Relaxed surfaces of LuOCl (R-3m)

Miller indices refer to the conventional cell with roughly a = 3.7 Å, c = 28.9 Å. A slab's termination, or an adsorbate's site, needn't be the most stable one. Unless it was free, the lattice is the bulk crystal's, which may come from another functional.

A (0001) slab (4 Cl, 4 Lu and 4 O atoms), relaxed in r2SCAN+rVV10:
12
Lattice="3.7015 0 0 -1.8508 3.2056 0 0 0 30.7404" pbc="T T F"
Cl 0 0 7.66
Lu 0 2.137 9.369
O 1.851 1.069 9.932
O 0 2.137 11.594
Lu 1.851 1.069 12.157
Cl 0 0 13.864
Cl 0 2.137 16.876
Lu 1.851 1.069 18.583
O 0 0 19.146
O 1.851 1.069 20.808
Lu 0 0 21.372
Cl 0 2.137 23.08

A (0001) slab (6 Cl, 6 Lu and 6 O atoms), relaxed in r2SCAN+rVV10 with the first 6 atoms held:
18
Lattice="3.7015 0 0 -1.8508 3.2056 0 0 0 39.9894" pbc="T T F"
Cl 0 2.137 16.869
Lu 1.851 1.069 18.587
O 0 0 19.158
O 1.851 1.069 20.831
Lu 0 0 21.402
Cl 0 2.137 23.12
Cl 0 0 7.66
Lu 0 2.137 9.369
O 1.851 1.069 9.932
O 0 2.137 11.594
Lu 1.851 1.069 12.157
Cl 0 0 13.864
Cl 1.851 1.069 26.125
Lu 0 0 27.832
O 0 2.137 28.395
O 0 0 30.057
Lu 0 2.137 30.621
Cl 1.851 1.069 32.329
